Relaxed surfaces of Sc4CoRu3 (I4/mmm)

Miller indices refer to the conventional cell with roughly a = 4.5 Å, c = 12.7 Å. A slab's termination, or an adsorbate's site, needn't be the most stable one. Unless it was free, the lattice is the bulk crystal's, which may come from another functional.

A (100) slab with H added as an adsorbate (8 Co, 1 H, 24 Ru and 32 Sc atoms), relaxed in RPBE with the first 32 atoms held:
65
Lattice="9.0992 0 0 -4.5496 12.8794 0 0 0 21.7261" pbc="T T F"
Sc 0 1.606 6.235
Sc 4.55 1.606 6.235
Sc 0 4.822 6.244
Sc 4.55 4.822 6.244
Sc 0 8.057 6.244
Sc 4.55 8.057 6.244
Sc 0 11.273 6.235
Sc 4.55 11.273 6.235
Ru 2.275 0 6.301
Ru 6.824 0 6.301
Ru 2.275 3.23 6.262
Ru 6.824 3.23 6.262
Ru -2.275 9.649 6.262
Ru 2.275 9.649 6.262
Co -2.275 6.44 6.423
Co 2.275 6.44 6.423
Co 0 0 8.428
Co 4.55 0 8.428
Ru 0 6.44 8.409
Ru 4.55 6.44 8.409
Sc 2.275 1.599 8.477
Sc 6.824 1.599 8.477
Ru 0 3.208 8.455
Ru 4.55 3.208 8.455
Sc 2.275 4.827 8.488
Sc 6.824 4.827 8.488
Sc -2.275 8.052 8.488
Sc 2.275 8.052 8.488
Ru 0 9.672 8.455
Ru 4.55 9.672 8.455
Sc -2.275 11.28 8.477
Sc 2.275 11.28 8.477
Sc 4.55 1.614 10.737
Sc 0 4.848 10.727
Sc 4.55 4.842 10.746
Sc 0 8.045 10.75
Sc 4.55 8.041 10.748
Sc 0 11.265 10.738
Sc 4.55 11.264 10.726
Ru 2.271 0.002 10.813
Ru 6.828 0.002 10.813
Sc 0 1.616 10.754
Ru 2.274 3.232 10.775
Ru 6.825 3.232 10.775
Co -2.275 6.442 10.792
Co 2.275 6.442 10.792
Ru -2.275 9.647 10.769
Ru 2.275 9.647 10.769
Co 0 12.857 12.79
Co 0 0.043 12.872
Ru 0 6.397 12.901
Ru 4.55 6.447 12.922
Ru 4.55 9.678 12.945
Sc 2.298 1.62 12.997
Sc 6.801 1.62 12.997
Ru 0 3.224 13.019
Ru 4.55 3.225 12.96
Sc 2.275 4.828 12.989
Sc 6.824 4.828 12.989
Sc -2.265 8.055 12.987
Sc 2.265 8.055 12.987
Ru 0 9.693 12.964
Sc -2.301 11.273 12.982
Sc 2.301 11.273 12.982
H 0 1.53 13.752

A (100) slab with H added as an adsorbate (8 Co, 1 H, 24 Ru and 32 Sc atoms), relaxed in RPBE with the first 32 atoms held:
65
Lattice="9.0992 0 0 -4.5496 12.8794 0 0 0 21.7261" pbc="T T F"
Sc 0 1.606 6.235
Sc 4.55 1.606 6.235
Sc 0 4.822 6.244
Sc 4.55 4.822 6.244
Sc 0 8.057 6.244
Sc 4.55 8.057 6.244
Sc 0 11.273 6.235
Sc 4.55 11.273 6.235
Ru 2.275 0 6.301
Ru 6.824 0 6.301
Ru 2.275 3.23 6.262
Ru 6.824 3.23 6.262
Ru -2.275 9.649 6.262
Ru 2.275 9.649 6.262
Co -2.275 6.44 6.423
Co 2.275 6.44 6.423
Co 0 0 8.428
Co 4.55 0 8.428
Ru 0 6.44 8.409
Ru 4.55 6.44 8.409
Sc 2.275 1.599 8.477
Sc 6.824 1.599 8.477
Ru 0 3.208 8.455
Ru 4.55 3.208 8.455
Sc 2.275 4.827 8.488
Sc 6.824 4.827 8.488
Sc -2.275 8.052 8.488
Sc 2.275 8.052 8.488
Ru 0 9.672 8.455
Ru 4.55 9.672 8.455
Sc -2.275 11.28 8.477
Sc 2.275 11.28 8.477
Sc 0 1.603 10.716
Sc 4.55 1.613 10.735
Sc 4.55 4.838 10.747
Sc 0 8.046 10.727
Sc 4.55 8.041 10.745
Sc 0 11.263 10.742
Sc 4.55 11.266 10.743
Ru 2.273 3.236 10.776
Ru 6.827 3.236 10.776
Sc 0 4.841 10.765
Co 2.276 6.434 10.799
Co 6.823 6.434 10.799
Ru -2.277 9.646 10.768
Ru 2.277 9.646 10.768
Ru -2.272 12.875 10.811
Ru 2.272 12.875 10.811
Co 4.55 0.003 12.8
Co 0 0.064 12.8
Ru 4.55 6.444 12.915
Ru 0 9.617 12.945
Sc 2.278 1.617 12.986
Sc 6.821 1.617 12.986
Ru 0 3.16 13.007
Ru 4.55 3.196 12.962
Sc 2.291 4.823 13
Sc 6.808 4.823 13
Ru 0 6.465 12.986
Sc -2.276 8.044 12.99
Sc 2.276 8.044 12.99
Ru 4.55 9.669 12.961
Sc -2.279 11.256 12.982
Sc 2.279 11.256 12.982
H 0 4.819 13.812

A (100) slab with H added as an adsorbate (8 Co, 1 H, 24 Ru and 32 Sc atoms), relaxed in RPBE with the first 32 atoms held:
65
Lattice="9.0992 0 0 -4.5496 12.8794 0 0 0 21.7261" pbc="T T F"
Sc 0 1.606 6.235
Sc 4.55 1.606 6.235
Sc 0 4.822 6.244
Sc 4.55 4.822 6.244
Sc 0 8.057 6.244
Sc 4.55 8.057 6.244
Sc 0 11.273 6.235
Sc 4.55 11.273 6.235
Ru 2.275 0 6.301
Ru 6.824 0 6.301
Ru 2.275 3.23 6.262
Ru 6.824 3.23 6.262
Ru -2.275 9.649 6.262
Ru 2.275 9.649 6.262
Co -2.275 6.44 6.423
Co 2.275 6.44 6.423
Co 0 0 8.428
Co 4.55 0 8.428
Ru 0 6.44 8.409
Ru 4.55 6.44 8.409
Sc 2.275 1.599 8.477
Sc 6.824 1.599 8.477
Ru 0 3.208 8.455
Ru 4.55 3.208 8.455
Sc 2.275 4.827 8.488
Sc 6.824 4.827 8.488
Sc -2.275 8.052 8.488
Sc 2.275 8.052 8.488
Ru 0 9.672 8.455
Ru 4.55 9.672 8.455
Sc -2.275 11.28 8.477
Sc 2.275 11.28 8.477
Sc 0 1.615 10.738
Sc 4.549 1.612 10.737
Sc 0.003 4.837 10.747
Sc 0.003 8.043 10.747
Sc 0 11.265 10.738
Sc 4.549 11.268 10.737
Ru 2.275 0.002 10.812
Ru 2.273 3.234 10.771
Ru 6.826 3.23 10.768
Sc 4.555 4.833 10.75
Co 2.277 6.44 10.798
Co 6.817 6.44 10.81
Sc 4.555 8.046 10.75
Ru -2.273 9.649 10.768
Ru 2.273 9.646 10.771
Ru 2.275 12.878 10.812
Co 9.095 0.006 12.807
Co -0.005 12.873 12.807
Ru -0.036 6.44 12.911
Ru 4.558 6.44 12.925
Sc 2.268 1.627 12.981
Sc 6.824 1.617 12.983
Ru 0.002 3.201 12.966
Ru 4.554 3.181 12.954
Sc 6.825 4.824 12.999
Sc 2.273 4.853 13.016
Sc 2.273 8.027 13.016
Sc -2.275 8.056 12.999
Ru 0.002 9.678 12.966
Ru 4.554 9.698 12.954
Sc -2.275 11.262 12.983
Sc 2.268 11.253 12.981
H 3.323 6.44 14.153

A (100) slab with H added as an adsorbate (8 Co, 1 H, 24 Ru and 32 Sc atoms), relaxed in RPBE with the first 32 atoms held:
65
Lattice="9.0992 0 0 -4.5496 12.8794 0 0 0 21.7261" pbc="T T F"
Sc 0 1.606 6.235
Sc 4.55 1.606 6.235
Sc 0 4.822 6.244
Sc 4.55 4.822 6.244
Sc 0 8.057 6.244
Sc 4.55 8.057 6.244
Sc 0 11.273 6.235
Sc 4.55 11.273 6.235
Ru 2.275 0 6.301
Ru 6.824 0 6.301
Ru 2.275 3.23 6.262
Ru 6.824 3.23 6.262
Ru -2.275 9.649 6.262
Ru 2.275 9.649 6.262
Co -2.275 6.44 6.423
Co 2.275 6.44 6.423
Co 0 0 8.428
Co 4.55 0 8.428
Ru 0 6.44 8.409
Ru 4.55 6.44 8.409
Sc 2.275 1.599 8.477
Sc 6.824 1.599 8.477
Ru 0 3.208 8.455
Ru 4.55 3.208 8.455
Sc 2.275 4.827 8.488
Sc 6.824 4.827 8.488
Sc -2.275 8.052 8.488
Sc 2.275 8.052 8.488
Ru 0 9.672 8.455
Ru 4.55 9.672 8.455
Sc -2.275 11.28 8.477
Sc 2.275 11.28 8.477
Sc 0 1.621 10.74
Sc 4.55 1.603 10.737
Sc 4.55 4.802 10.731
Sc 4.55 8.077 10.731
Sc 0 11.259 10.74
Sc 4.55 11.277 10.737
Ru 2.275 0 10.815
Ru 6.824 0 10.815
Ru 2.275 3.234 10.771
Ru 6.824 3.234 10.771
Sc 0 4.843 10.758
Co 2.3 6.44 10.794
Co 6.799 6.44 10.794
Sc 0 8.036 10.758
Ru -2.275 9.646 10.771
Ru 2.275 9.646 10.771
Co 4.55 0.009 12.806
Co 4.55 12.871 12.806
Ru 0 6.44 12.905
Sc 2.253 1.628 12.982
Sc 6.846 1.628 12.982
Ru 0 3.242 12.964
Ru 4.55 3.155 12.957
Sc 2.325 4.853 13.021
Sc 6.774 4.853 13.021
Ru 4.55 6.44 12.991
Sc -2.325 8.026 13.021
Sc 2.325 8.026 13.021
Ru 0 9.637 12.964
Ru 4.55 9.724 12.957
Sc -2.253 11.251 12.982
Sc 2.253 11.251 12.982
H 4.55 6.44 14.652

A (100) slab with S added as an adsorbate (8 Co, 24 Ru, 1 S and 32 Sc atoms), relaxed in RPBE with the first 32 atoms held:
65
Lattice="9.0992 0 0 -4.5496 12.8794 0 0 0 21.7261" pbc="T T F"
Sc 0 1.606 6.235
Sc 4.55 1.606 6.235
Sc 0 4.822 6.244
Sc 4.55 4.822 6.244
Sc 0 8.057 6.244
Sc 4.55 8.057 6.244
Sc 0 11.273 6.235
Sc 4.55 11.273 6.235
Ru 2.275 0 6.301
Ru 6.824 0 6.301
Ru 2.275 3.23 6.262
Ru 6.824 3.23 6.262
Ru -2.275 9.649 6.262
Ru 2.275 9.649 6.262
Co -2.275 6.44 6.423
Co 2.275 6.44 6.423
Co 0 0 8.428
Co 4.55 0 8.428
Ru 0 6.44 8.409
Ru 4.55 6.44 8.409
Sc 2.275 1.599 8.477
Sc 6.824 1.599 8.477
Ru 0 3.208 8.455
Ru 4.55 3.208 8.455
Sc 2.275 4.827 8.488
Sc 6.824 4.827 8.488
Sc -2.275 8.052 8.488
Sc 2.275 8.052 8.488
Ru 0 9.672 8.455
Ru 4.55 9.672 8.455
Sc -2.275 11.28 8.477
Sc 2.275 11.28 8.477
Sc 0 1.624 10.741
Sc 4.55 1.615 10.747
Sc 4.55 4.84 10.745
Sc 0 4.875 10.704
Sc 4.55 8.034 10.748
Sc 0 8.053 10.748
Sc 4.55 11.241 10.713
Sc 0 11.272 10.734
Ru 2.249 0.001 10.835
Ru 6.85 0.001 10.835
Ru 2.263 3.237 10.794
Ru 6.836 3.237 10.794
Co -2.276 6.445 10.789
Co 2.276 6.445 10.789
Ru -2.273 9.647 10.768
Ru 2.273 9.647 10.768
Co 0 12.832 12.784
Co 0 0.008 12.91
Ru 0 6.381 12.902
Ru 4.55 6.456 12.92
Ru 4.55 9.65 12.942
Sc 2.33 1.609 13.045
Sc 6.769 1.609 13.045
Ru 4.55 3.247 12.971
Ru 0 3.253 13.027
Sc 2.279 4.831 12.993
Sc 6.82 4.831 12.993
Sc -2.253 8.051 12.987
Sc 2.253 8.051 12.987
Ru 0 9.709 12.961
Sc -2.308 11.261 12.992
Sc 2.308 11.261 12.992
S 0 1.457 14.489

A (100) slab with S added as an adsorbate (8 Co, 24 Ru, 1 S and 32 Sc atoms), relaxed in RPBE with the first 32 atoms held:
65
Lattice="9.0992 0 0 -4.5496 12.8794 0 0 0 21.7261" pbc="T T F"
Sc 0 1.606 6.235
Sc 4.55 1.606 6.235
Sc 0 4.822 6.244
Sc 4.55 4.822 6.244
Sc 0 8.057 6.244
Sc 4.55 8.057 6.244
Sc 0 11.273 6.235
Sc 4.55 11.273 6.235
Ru 2.275 0 6.301
Ru 6.824 0 6.301
Ru 2.275 3.23 6.262
Ru 6.824 3.23 6.262
Ru -2.275 9.649 6.262
Ru 2.275 9.649 6.262
Co -2.275 6.44 6.423
Co 2.275 6.44 6.423
Co 0 0 8.428
Co 4.55 0 8.428
Ru 0 6.44 8.409
Ru 4.55 6.44 8.409
Sc 2.275 1.599 8.477
Sc 6.824 1.599 8.477
Ru 0 3.208 8.455
Ru 4.55 3.208 8.455
Sc 2.275 4.827 8.488
Sc 6.824 4.827 8.488
Sc -2.275 8.052 8.488
Sc 2.275 8.052 8.488
Ru 0 9.672 8.455
Ru 4.55 9.672 8.455
Sc -2.275 11.28 8.477
Sc 2.275 11.28 8.477
Sc 0 1.574 10.686
Sc 4.55 1.616 10.733
Sc 4.55 8.038 10.742
Sc 0 8.07 10.705
Sc 0 11.271 10.741
Sc 4.55 11.26 10.744
Ru 2.259 3.231 10.797
Ru 6.841 3.231 10.797
Sc 0 4.84 10.756
Sc 4.55 4.837 10.762
Co -2.255 6.44 10.825
Co 2.255 6.44 10.825
Ru -2.278 9.649 10.765
Ru 2.278 9.649 10.765
Ru -2.27 12.874 10.805
Ru 2.27 12.874 10.805
Co 4.55 -0.001 12.802
Co 0 0.078 12.799
Ru 4.55 6.462 12.919
Ru 0 9.607 12.94
Sc 2.276 1.61 12.986
Sc 6.823 1.61 12.986
Ru 0 3.155 13.022
Ru 4.55 3.182 12.968
Ru 0 6.482 13.021
Sc -2.279 8.049 12.995
Sc 2.279 8.049 12.995
Ru 4.55 9.674 12.958
Sc -2.275 11.258 12.981
Sc 2.275 11.258 12.981
Sc 2.312 4.827 13.062
Sc 6.787 4.827 13.062
S 0 4.813 14.605

A (100) slab (8 Co, 24 Ru and 32 Sc atoms), relaxed in RPBE with the first 32 atoms held:
64
Lattice="9.0992 0 0 -4.5496 12.8794 0 0 0 21.7261" pbc="T T F"
Sc 0 1.606 6.235
Sc 4.55 1.606 6.235
Sc 0 4.822 6.244
Sc 4.55 4.822 6.244
Sc 0 8.057 6.244
Sc 4.55 8.057 6.244
Sc 0 11.273 6.235
Sc 4.55 11.273 6.235
Ru 2.275 0 6.301
Ru 6.824 0 6.301
Ru 2.275 3.23 6.262
Ru 6.824 3.23 6.262
Ru -2.275 9.649 6.262
Ru 2.275 9.649 6.262
Co -2.275 6.44 6.423
Co 2.275 6.44 6.423
Co 0 0 8.428
Co 4.55 0 8.428
Ru 0 6.44 8.409
Ru 4.55 6.44 8.409
Sc 2.275 1.599 8.477
Sc 6.824 1.599 8.477
Ru 0 3.208 8.455
Ru 4.55 3.208 8.455
Sc 2.275 4.827 8.488
Sc 6.824 4.827 8.488
Sc -2.275 8.052 8.488
Sc 2.275 8.052 8.488
Ru 0 9.672 8.455
Ru 4.55 9.672 8.455
Sc -2.275 11.28 8.477
Sc 2.275 11.28 8.477
Sc 0 1.612 10.738
Sc 4.55 1.613 10.741
Sc 0 4.838 10.749
Sc 4.55 4.837 10.75
Sc 0 8.041 10.748
Sc 4.55 8.038 10.746
Sc 0 11.266 10.738
Sc 4.55 11.267 10.741
Ru 2.275 0.001 10.814
Ru 6.824 0.001 10.814
Ru 2.274 3.233 10.773
Ru 6.825 3.233 10.773
Co -2.274 6.437 10.797
Co 2.274 6.437 10.797
Ru -2.275 9.648 10.771
Ru 2.275 9.648 10.771
Co 0 0.007 12.806
Co 0 12.873 12.81
Ru 0 6.44 12.921
Ru 4.55 6.438 12.919
Sc 2.277 1.621 12.987
Sc 6.822 1.621 12.987
Ru 0 3.198 12.965
Ru 4.55 3.212 12.966
Sc 2.272 4.828 12.992
Sc 6.827 4.828 12.992
Sc -2.273 8.052 12.987
Sc 2.273 8.052 12.987
Ru 0 9.681 12.963
Ru 4.55 9.667 12.961
Sc -2.28 11.26 12.985
Sc 2.28 11.26 12.985

A (100) slab with OH added as an adsorbate (8 Co, 1 H, 1 O, 24 Ru and 32 Sc atoms), relaxed in RPBE with the first 32 atoms held:
66
Lattice="9.0992 0 0 -4.5496 12.8794 0 0 0 21.7261" pbc="T T F"
Sc 0 1.606 6.235
Sc 4.55 1.606 6.235
Sc 0 4.822 6.244
Sc 4.55 4.822 6.244
Sc 0 8.057 6.244
Sc 4.55 8.057 6.244
Sc 0 11.273 6.235
Sc 4.55 11.273 6.235
Ru 2.275 0 6.301
Ru 6.824 0 6.301
Ru 2.275 3.23 6.262
Ru 6.824 3.23 6.262
Ru -2.275 9.649 6.262
Ru 2.275 9.649 6.262
Co -2.275 6.44 6.423
Co 2.275 6.44 6.423
Co 0 0 8.428
Co 4.55 0 8.428
Ru 0 6.44 8.409
Ru 4.55 6.44 8.409
Sc 2.275 1.599 8.477
Sc 6.824 1.599 8.477
Ru 0 3.208 8.455
Ru 4.55 3.208 8.455
Sc 2.275 4.827 8.488
Sc 6.824 4.827 8.488
Sc -2.275 8.052 8.488
Sc 2.275 8.052 8.488
Ru 0 9.672 8.455
Ru 4.55 9.672 8.455
Sc -2.275 11.28 8.477
Sc 2.275 11.28 8.477
Sc 0.008 1.619 10.743
Sc 4.542 1.619 10.743
Sc 0.001 4.838 10.745
Sc 4.549 4.838 10.745
Sc -0.001 8.042 10.745
Sc 4.55 8.042 10.745
Sc -0.008 11.26 10.743
Sc 4.558 11.26 10.743
Ru 2.275 0 10.844
Ru 6.824 0 10.806
Ru 2.275 3.238 10.76
Ru 6.824 3.234 10.762
Co -2.275 6.438 10.791
Co 2.275 6.441 10.791
Ru -2.275 9.641 10.761
Ru 2.275 9.645 10.762
Co 4.68 0 12.791
Co 8.969 0 12.791
Ru 0 6.44 12.922
Ru 4.549 6.44 12.922
Sc 6.824 1.627 12.999
Ru -0.008 3.229 12.953
Ru 4.558 3.229 12.953
Sc 2.275 4.823 12.978
Sc 6.824 4.836 12.98
Sc 2.275 8.043 12.98
Sc -2.275 8.056 12.978
Ru 0.008 9.651 12.953
Ru 4.542 9.651 12.953
Sc 2.275 11.253 12.999
Sc 2.275 1.601 13.069
Sc -2.275 11.278 13.07
O 2.275 0 14.462
H 2.275 0.003 15.431

A (100) slab with OH added as an adsorbate (8 Co, 1 H, 1 O, 24 Ru and 32 Sc atoms), relaxed in RPBE with the first 32 atoms held:
66
Lattice="9.0992 0 0 -4.5496 12.8794 0 0 0 21.7261" pbc="T T F"
Sc 0 1.606 6.235
Sc 4.55 1.606 6.235
Sc 0 4.822 6.244
Sc 4.55 4.822 6.244
Sc 0 8.057 6.244
Sc 4.55 8.057 6.244
Sc 0 11.273 6.235
Sc 4.55 11.273 6.235
Ru 2.275 0 6.301
Ru 6.824 0 6.301
Ru 2.275 3.23 6.262
Ru 6.824 3.23 6.262
Ru -2.275 9.649 6.262
Ru 2.275 9.649 6.262
Co -2.275 6.44 6.423
Co 2.275 6.44 6.423
Co 0 0 8.428
Co 4.55 0 8.428
Ru 0 6.44 8.409
Ru 4.55 6.44 8.409
Sc 2.275 1.599 8.477
Sc 6.824 1.599 8.477
Ru 0 3.208 8.455
Ru 4.55 3.208 8.455
Sc 2.275 4.827 8.488
Sc 6.824 4.827 8.488
Sc -2.275 8.052 8.488
Sc 2.275 8.052 8.488
Ru 0 9.672 8.455
Ru 4.55 9.672 8.455
Sc -2.275 11.28 8.477
Sc 2.275 11.28 8.477
Sc 0.007 1.617 10.737
Sc 0.002 4.837 10.745
Sc 4.551 4.839 10.743
Sc 0.001 8.04 10.743
Sc 4.552 8.043 10.745
Sc 4.556 11.262 10.737
Ru 2.28 0 10.826
Ru 6.807 0 10.814
Sc 4.547 1.617 10.753
Ru 2.276 3.234 10.765
Ru 6.827 3.234 10.764
Co -2.273 6.439 10.791
Co 2.277 6.44 10.791
Ru -2.273 9.646 10.765
Ru 2.277 9.646 10.764
Sc -0.002 11.262 10.753
Co 9.014 0 12.758
Co 4.651 0 12.876
Ru 4.569 3.269 12.946
Ru -0.004 6.446 12.92
Ru 4.546 6.434 12.92
Ru 0.019 9.61 12.946
Sc 2.294 1.604 13.046
Sc 6.818 1.622 12.995
Ru 0.007 3.207 12.964
Sc 2.258 4.823 12.98
Sc 6.843 4.835 12.984
Sc 2.293 8.045 12.984
Sc -2.292 8.056 12.98
Ru 4.557 9.673 12.964
Sc -2.256 11.276 13.046
Sc 2.269 11.257 12.995
O 3.111 0 14.273
H 3.436 0 15.186

A (100) slab with OH added as an adsorbate (8 Co, 1 H, 1 O, 24 Ru and 32 Sc atoms), relaxed in RPBE with the first 32 atoms held:
66
Lattice="9.0992 0 0 -4.5496 12.8794 0 0 0 21.7261" pbc="T T F"
Sc 0 1.606 6.235
Sc 4.55 1.606 6.235
Sc 0 4.822 6.244
Sc 4.55 4.822 6.244
Sc 0 8.057 6.244
Sc 4.55 8.057 6.244
Sc 0 11.273 6.235
Sc 4.55 11.273 6.235
Ru 2.275 0 6.301
Ru 6.824 0 6.301
Ru 2.275 3.23 6.262
Ru 6.824 3.23 6.262
Ru -2.275 9.649 6.262
Ru 2.275 9.649 6.262
Co -2.275 6.44 6.423
Co 2.275 6.44 6.423
Co 0 0 8.428
Co 4.55 0 8.428
Ru 0 6.44 8.409
Ru 4.55 6.44 8.409
Sc 2.275 1.599 8.477
Sc 6.824 1.599 8.477
Ru 0 3.208 8.455
Ru 4.55 3.208 8.455
Sc 2.275 4.827 8.488
Sc 6.824 4.827 8.488
Sc -2.275 8.052 8.488
Sc 2.275 8.052 8.488
Ru 0 9.672 8.455
Ru 4.55 9.672 8.455
Sc -2.275 11.28 8.477
Sc 2.275 11.28 8.477
Sc 0.002 1.613 10.736
Sc 4.549 1.615 10.733
Sc 0.004 4.834 10.747
Sc 0.004 8.045 10.747
Sc 0.002 11.266 10.736
Sc 4.549 11.265 10.733
Ru 2.275 -0.001 10.808
Ru 6.825 0.001 10.808
Ru 2.273 3.228 10.764
Ru 6.827 3.227 10.762
Sc 4.55 4.836 10.759
Co 2.274 6.44 10.826
Co 6.818 6.44 10.81
Sc 4.55 8.043 10.759
Ru -2.273 9.653 10.762
Ru 2.273 9.652 10.764
Co 4.546 0.008 12.807
Co 4.546 12.871 12.807
Ru 4.553 3.162 12.948
Ru -0.115 6.44 12.881
Ru 4.657 6.44 12.906
Ru 4.553 9.717 12.948
Sc 2.265 1.623 12.976
Sc 6.832 1.616 12.976
Ru 0.009 3.204 12.963
Sc 6.814 4.827 12.999
Sc -2.285 8.052 12.999
Ru 0.009 9.676 12.963
Sc -2.267 11.263 12.976
Sc 2.265 11.257 12.976
Sc 2.27 4.835 13.06
Sc 2.27 8.045 13.06
O 2.854 6.44 14.392
H 3.119 6.44 15.324

A (100) slab with O added as an adsorbate (8 Co, 1 O, 24 Ru and 32 Sc atoms), relaxed in RPBE with the first 32 atoms held:
65
Lattice="9.0992 0 0 -4.5496 12.8794 0 0 0 21.7261" pbc="T T F"
Sc 0 1.606 6.235
Sc 4.55 1.606 6.235
Sc 0 4.822 6.244
Sc 4.55 4.822 6.244
Sc 0 8.057 6.244
Sc 4.55 8.057 6.244
Sc 0 11.273 6.235
Sc 4.55 11.273 6.235
Ru 2.275 0 6.301
Ru 6.824 0 6.301
Ru 2.275 3.23 6.262
Ru 6.824 3.23 6.262
Ru -2.275 9.649 6.262
Ru 2.275 9.649 6.262
Co -2.275 6.44 6.423
Co 2.275 6.44 6.423
Co 0 0 8.428
Co 4.55 0 8.428
Ru 0 6.44 8.409
Ru 4.55 6.44 8.409
Sc 2.275 1.599 8.477
Sc 6.824 1.599 8.477
Ru 0 3.208 8.455
Ru 4.55 3.208 8.455
Sc 2.275 4.827 8.488
Sc 6.824 4.827 8.488
Sc -2.275 8.052 8.488
Sc 2.275 8.052 8.488
Ru 0 9.672 8.455
Ru 4.55 9.672 8.455
Sc -2.275 11.28 8.477
Sc 2.275 11.28 8.477
Sc 4.539 1.619 10.74
Sc 0 4.837 10.741
Sc 4.551 4.838 10.741
Sc 0.001 8.041 10.741
Sc 4.55 8.043 10.741
Sc -0.011 11.26 10.74
Ru 2.273 0 10.783
Ru 6.838 0 10.814
Sc 0.008 1.618 10.759
Ru 2.277 3.233 10.765
Ru 6.825 3.231 10.763
Co -2.274 6.44 10.79
Co 2.276 6.439 10.79
Ru -2.273 9.646 10.765
Ru 2.275 9.649 10.763
Sc 4.558 11.261 10.759
Co 4.664 0 12.756
Co 9.052 0 12.892
Ru -0.024 3.278 12.94
Ru 0.003 6.437 12.919
Ru 4.553 6.442 12.919
Ru 4.526 9.601 12.94
Sc 6.832 1.623 12.989
Ru 4.575 3.242 12.965
Sc 2.288 4.823 12.969
Sc 6.814 4.836 12.988
Sc 2.265 8.044 12.988
Sc -2.262 8.056 12.969
Ru 0.025 9.638 12.965
Sc 2.282 11.257 12.989
Sc 2.288 1.573 13.106
Sc -2.262 11.306 13.106
O 1.442 0 14.038

A (100) slab with O added as an adsorbate (8 Co, 1 O, 24 Ru and 32 Sc atoms), relaxed in RPBE with the first 32 atoms held:
65
Lattice="9.0992 0 0 -4.5496 12.8794 0 0 0 21.7261" pbc="T T F"
Sc 0 1.606 6.235
Sc 4.55 1.606 6.235
Sc 0 4.822 6.244
Sc 4.55 4.822 6.244
Sc 0 8.057 6.244
Sc 4.55 8.057 6.244
Sc 0 11.273 6.235
Sc 4.55 11.273 6.235
Ru 2.275 0 6.301
Ru 6.824 0 6.301
Ru 2.275 3.23 6.262
Ru 6.824 3.23 6.262
Ru -2.275 9.649 6.262
Ru 2.275 9.649 6.262
Co -2.275 6.44 6.423
Co 2.275 6.44 6.423
Co 0 0 8.428
Co 4.55 0 8.428
Ru 0 6.44 8.409
Ru 4.55 6.44 8.409
Sc 2.275 1.599 8.477
Sc 6.824 1.599 8.477
Ru 0 3.208 8.455
Ru 4.55 3.208 8.455
Sc 2.275 4.827 8.488
Sc 6.824 4.827 8.488
Sc -2.275 8.052 8.488
Sc 2.275 8.052 8.488
Ru 0 9.672 8.455
Ru 4.55 9.672 8.455
Sc -2.275 11.28 8.477
Sc 2.275 11.28 8.477
Sc 0 1.62 10.74
Sc 0 4.837 10.716
Sc 4.55 4.884 10.677
Sc 4.55 8.045 10.747
Sc 0 11.26 10.675
Sc 4.55 11.282 10.702
Sc 4.55 1.617 10.776
Ru 2.286 3.241 10.796
Ru 6.814 3.241 10.796
Co -2.261 6.457 10.804
Co 2.261 6.457 10.804
Sc 0 8.055 10.751
Ru -2.286 9.647 10.779
Ru 2.286 9.647 10.779
Ru -2.276 12.874 10.821
Ru 2.276 12.874 10.821
Co 0 0.208 12.837
Ru 4.55 6.323 12.926
Ru 0 6.467 12.915
Ru 0 9.917 12.944
Co 0 12.439 12.899
Sc 2.445 1.616 13.036
Sc 6.655 1.616 13.036
Ru 0 3.061 12.98
Ru 4.55 3.688 12.981
Sc 2.104 4.828 13.019
Sc 6.995 4.828 13.019
Sc -2.245 8.064 13.016
Sc 2.245 8.064 13.016
Ru 4.55 9.556 12.967
Sc -2.481 11.267 13.008
Sc 2.481 11.267 13.008
O 4.55 1.491 13.219

A (100) slab with O added as an adsorbate (8 Co, 1 O, 24 Ru and 32 Sc atoms), relaxed in RPBE with the first 32 atoms held:
65
Lattice="9.0992 0 0 -4.5496 12.8794 0 0 0 21.7261" pbc="T T F"
Sc 0 1.606 6.235
Sc 4.55 1.606 6.235
Sc 0 4.822 6.244
Sc 4.55 4.822 6.244
Sc 0 8.057 6.244
Sc 4.55 8.057 6.244
Sc 0 11.273 6.235
Sc 4.55 11.273 6.235
Ru 2.275 0 6.301
Ru 6.824 0 6.301
Ru 2.275 3.23 6.262
Ru 6.824 3.23 6.262
Ru -2.275 9.649 6.262
Ru 2.275 9.649 6.262
Co -2.275 6.44 6.423
Co 2.275 6.44 6.423
Co 0 0 8.428
Co 4.55 0 8.428
Ru 0 6.44 8.409
Ru 4.55 6.44 8.409
Sc 2.275 1.599 8.477
Sc 6.824 1.599 8.477
Ru 0 3.208 8.455
Ru 4.55 3.208 8.455
Sc 2.275 4.827 8.488
Sc 6.824 4.827 8.488
Sc -2.275 8.052 8.488
Sc 2.275 8.052 8.488
Ru 0 9.672 8.455
Ru 4.55 9.672 8.455
Sc -2.275 11.28 8.477
Sc 2.275 11.28 8.477
Sc -0.002 1.616 10.731
Sc 4.548 1.614 10.733
Sc -0.002 11.263 10.731
Sc 4.548 11.266 10.733
Ru 2.272 0 10.807
Ru 6.822 0 10.807
Ru 2.275 3.228 10.758
Ru 6.82 3.227 10.762
Sc -0.005 4.84 10.769
Sc 4.557 4.831 10.753
Co -2.275 6.44 10.782
Co 2.282 6.44 10.808
Sc -0.005 8.039 10.769
Sc 4.557 8.048 10.753
Ru -2.279 9.652 10.762
Ru 2.275 9.651 10.758
Co 4.544 0.003 12.806
Co 4.544 12.876 12.806
Ru 0.016 3.154 12.941
Ru 0.08 6.44 12.911
Ru 4.404 6.44 12.875
Ru 0.016 9.725 12.941
Sc 2.272 1.614 12.981
Sc 6.819 1.622 12.964
Ru 4.527 3.164 12.964
Sc 2.266 4.83 13.003
Sc 2.266 8.05 13.003
Ru 4.527 9.716 12.964
Sc -2.28 11.258 12.964
Sc 2.272 11.266 12.981
Sc 6.803 4.864 13.131
Sc -2.296 8.015 13.131
O -1.663 6.44 14.16
